Relaxed point defects in SnMg14Se16 (I4/mmm)

Each is one defect in a periodic cell, named by the atoms that it adds and removes. Nearby atoms may have rearranged, and its site needn't be the most stable one. Unless it was free, the lattice is the bulk crystal's, which may come from another functional.

One interstitial Ag atom (AgMg28Se32Sn2, net moment 0.2 μB), relaxed in r2SCAN+rVV10 with the lattice free:
63
Lattice="0 0 10.9193 -10.9856 0 0 0 -10.9856 0" pbc="T T T"
Se -10.985 -0.022 2.623
Se -8.237 -8.26 2.694
Mg -5.492 -8.284 2.686
Se -2.746 -8.26 2.694
Se -10.985 -5.515 2.668
Mg -8.261 -5.515 2.686
Se -5.492 -5.515 2.694
Mg -2.722 -5.515 2.686
Se -8.237 -2.769 2.694
Se -2.746 -2.769 2.694
Mg -5.492 -2.745 2.686
Se -5.492 -0.022 2.668
Mg -10.985 -8.243 2.785
Mg -10.985 -2.786 2.785
Mg -8.221 -0.022 2.785
Mg -2.763 -0.022 2.785
Mg -8.307 -8.33 5.436
Se -5.492 -8.3 5.436
Mg -2.676 -8.33 5.436
Se -10.985 -8.176 5.436
Mg -10.985 -5.515 5.436
Se -8.277 -5.515 5.436
Sn -5.492 -5.515 5.436
Se -2.707 -5.515 5.436
Se -10.985 -2.853 5.436
Mg -8.307 -2.699 5.436
Se -5.492 -2.73 5.436
Mg -2.676 -2.699 5.436
Se -8.154 -0.022 5.436
Mg -5.492 -0.022 5.436
Se -2.83 -0.022 5.436
Mg -10.985 -8.243 8.088
Mg -10.985 -2.786 8.088
Mg -8.221 -0.022 8.088
Mg -2.763 -0.022 8.088
Se -8.237 -8.26 8.179
Mg -5.492 -8.284 8.187
Se -2.746 -8.26 8.179
Se -10.985 -5.515 8.205
Mg -8.261 -5.515 8.187
Se -5.492 -5.515 8.179
Mg -2.722 -5.515 8.187
Se -8.237 -2.769 8.179
Se -2.746 -2.769 8.179
Mg -5.492 -2.745 8.187
Se -10.985 -0.022 8.249
Se -5.492 -0.022 8.205
Se -10.985 -8.287 10.896
Se -5.492 -8.339 10.896
Mg -8.196 -8.219 10.896
Mg -2.788 -8.219 10.896
Mg -10.985 -5.515 10.896
Se -8.316 -5.515 10.896
Ag -5.492 -5.515 10.896
Se -2.668 -5.515 10.896
Mg -8.196 -2.81 10.896
Mg -2.788 -2.81 10.896
Se -10.985 -2.742 10.896
Se -5.492 -2.691 10.896
Sn -10.985 -0.022 10.896
Se -8.264 -0.022 10.896
Mg -5.492 -0.022 10.896
Se -2.719 -0.022 10.896
